Relaxed surfaces of W2Nb3Si3C (P63/mcm)

Miller indices refer to the conventional cell with roughly a = 7.4 Å, c = 5.3 Å. A slab's termination, or an adsorbate's site, needn't be the most stable one. Unless it was free, the lattice is the bulk crystal's, which may come from another functional.

A (11-20) slab (4 C, 12 Nb, 12 Si and 8 W atoms), relaxed in RPBE with the first 12 atoms held:
36
Lattice="5.3296 0 0 0 12.9841 0 0 0 22.0457" pbc="T T F"
Si 1.332 6.492 9.843
Nb 3.997 1.523 10.028
Nb 3.997 11.461 10.028
Si 1.332 2.645 10.676
Si 1.332 10.339 10.676
Nb 1.332 0 10.908
Nb 3.997 6.492 11.138
Si 3.997 3.847 11.37
Si 3.997 9.137 11.37
Nb 1.332 4.969 12.018
Nb 1.332 8.015 12.018
Si 3.997 0 12.203
Nb 3.997 0 7.525
Si 3.997 2.671 7.619
Si 3.997 10.313 7.619
Nb 1.332 1.673 8.337
Nb 1.332 11.311 8.337
Si 3.997 6.492 8.441
C 0.042 0 9.076
C 2.623 0 9.076
W 0.014 4.326 9.175
W 2.651 4.326 9.175
W 0.014 8.659 9.175
W 2.651 8.659 9.175
W 2.679 2.166 12.871
W 5.316 2.166 12.871
W 2.679 10.818 12.871
W 5.316 10.818 12.871
C 2.706 6.492 12.969
C 5.288 6.492 12.969
Si 1.332 0 13.605
Nb 3.997 4.819 13.709
Nb 3.997 8.165 13.709
Si 1.332 3.821 14.427
Si 1.332 9.163 14.427
Nb 1.332 6.492 14.52

A (11-20) slab (4 C, 12 Nb, 12 Si and 8 W atoms), relaxed in RPBE with the first 19 atoms held:
36
Lattice="5.3296 0 0 0 12.9841 0 0 0 22.0457" pbc="T T F"
Nb 3.997 0 6.275
Si 3.997 2.671 6.369
Si 3.997 10.313 6.369
Nb 1.332 1.673 7.087
Nb 1.332 11.311 7.087
Si 3.997 6.492 7.191
C 0.042 0 7.826
C 2.623 0 7.826
W 0.014 4.326 7.925
W 2.651 4.326 7.925
W 0.014 8.659 7.925
W 2.651 8.659 7.925
Si 1.332 6.492 8.593
Nb 3.997 1.523 8.778
Nb 3.997 11.461 8.778
Si 1.332 2.645 9.426
Si 1.332 10.339 9.426
Nb 1.332 0 9.658
Nb 3.997 6.492 9.888
Si 3.997 3.823 10.05
Si 3.997 9.161 10.05
Nb 1.332 4.946 10.712
Nb 1.332 8.038 10.712
Si 3.997 0 11.282
W 2.676 2.185 11.62
W 5.318 2.185 11.62
W 2.676 10.799 11.62
W 5.318 10.799 11.62
C 2.697 6.492 11.68
C 5.297 6.492 11.68
Si 1.332 0 12.351
Nb 3.997 4.811 12.413
Nb 3.997 8.173 12.413
Si 1.332 3.84 13.154
Nb 1.332 6.492 13.226
Si 1.332 9.144 13.154

A (11-20) slab with CO added as an adsorbate (5 C, 12 Nb, 1 O, 12 Si and 8 W atoms), relaxed in RPBE with the first 19 atoms held:
38
Lattice="5.3296 0 0 0 12.9841 0 0 0 22.0457" pbc="T T F"
Nb 3.997 0 6.275
Si 3.997 2.671 6.369
Si 3.997 10.313 6.369
Nb 1.332 1.673 7.087
Nb 1.332 11.311 7.087
Si 3.997 6.492 7.191
C 0.042 0 7.826
C 2.623 0 7.826
W 0.014 4.326 7.925
W 2.651 4.326 7.925
W 0.014 8.659 7.925
W 2.651 8.659 7.925
Si 1.332 6.492 8.593
Nb 3.997 1.523 8.778
Nb 3.997 11.461 8.778
Si 1.332 2.645 9.426
Si 1.332 10.339 9.426
Nb 1.332 0 9.658
Nb 3.997 6.492 9.888
Si 3.994 9.167 10.046
Si 4.015 3.817 10.076
Nb 1.344 4.946 10.73
Nb 1.336 8.043 10.711
Si 4.015 12.974 11.125
W 0.026 2.192 11.622
W 2.667 10.819 11.609
W 5.308 10.804 11.63
C 2.703 6.52 11.678
C 5.304 6.516 11.67
W 2.699 2.169 11.788
Nb 4.002 4.876 12.418
Nb 4.004 8.201 12.411
Si 1.265 12.971 12.351
Si 1.271 3.903 13.178
Nb 1.337 6.511 13.231
Si 1.332 9.16 13.152
C 3.486 1.896 13.627
O 3.789 1.688 14.741

A (11-20) slab with CO added as an adsorbate (5 C, 12 Nb, 1 O, 12 Si and 8 W atoms), relaxed in RPBE with the first 19 atoms held:
38
Lattice="5.3296 0 0 0 12.9841 0 0 0 22.0457" pbc="T T F"
Nb 3.997 0 6.275
Si 3.997 2.671 6.369
Si 3.997 10.313 6.369
Nb 1.332 1.673 7.087
Nb 1.332 11.311 7.087
Si 3.997 6.492 7.191
C 0.042 0 7.826
C 2.623 0 7.826
W 0.014 4.326 7.925
W 2.651 4.326 7.925
W 0.014 8.659 7.925
W 2.651 8.659 7.925
Si 1.332 6.492 8.593
Nb 3.997 1.523 8.778
Nb 3.997 11.461 8.778
Si 1.332 2.645 9.426
Si 1.332 10.339 9.426
Nb 1.332 0 9.658
Nb 3.997 6.492 9.888
Si 3.983 3.818 10.072
Si 3.988 9.162 10.05
Nb 1.306 4.971 10.731
Nb 1.302 8.049 10.713
Si 3.968 12.983 11.272
W 2.656 2.197 11.636
W 5.3 2.172 11.599
C 2.675 6.501 11.597
W 2.664 10.797 11.616
W 5.311 10.801 11.614
C 5.314 6.492 11.694
Si 1.332 0.006 12.355
Nb 3.991 8.138 12.403
Nb 3.916 4.9 12.623
Si 1.266 3.798 13.111
Si 1.322 9.152 13.156
Nb 1.439 6.492 13.285
C 3.27 5.604 14.468
O 2.661 6.021 15.43

A (11-20) slab with CO added as an adsorbate (5 C, 12 Nb, 1 O, 12 Si and 8 W atoms), relaxed in RPBE with the first 19 atoms held:
38
Lattice="5.3296 0 0 0 12.9841 0 0 0 22.0457" pbc="T T F"
Nb 3.997 0 6.275
Si 3.997 2.671 6.369
Si 3.997 10.313 6.369
Nb 1.332 1.673 7.087
Nb 1.332 11.311 7.087
Si 3.997 6.492 7.191
C 0.042 0 7.826
C 2.623 0 7.826
W 0.014 4.326 7.925
W 2.651 4.326 7.925
W 0.014 8.659 7.925
W 2.651 8.659 7.925
Si 1.332 6.492 8.593
Nb 3.997 1.523 8.778
Nb 3.997 11.461 8.778
Si 1.332 2.645 9.426
Si 1.332 10.339 9.426
Nb 1.332 0 9.658
Nb 3.997 6.492 9.888
Si 3.997 3.821 10.053
Si 3.997 9.172 10.065
Nb 1.332 4.927 10.703
Nb 1.332 8.025 10.722
Si 3.997 12.982 11.272
W 2.675 2.183 11.617
W 5.319 2.183 11.617
C 2.684 6.491 11.643
C 5.311 6.491 11.643
W 2.673 10.798 11.622
W 5.321 10.798 11.622
Nb 3.997 4.842 12.411
Si 1.332 12.977 12.357
Nb 3.997 8.114 12.598
Si 1.332 9.162 13.117
Si 1.332 3.839 13.15
Nb 1.332 6.493 13.227
C 3.997 7.487 14.615
O 3.997 7.243 15.764
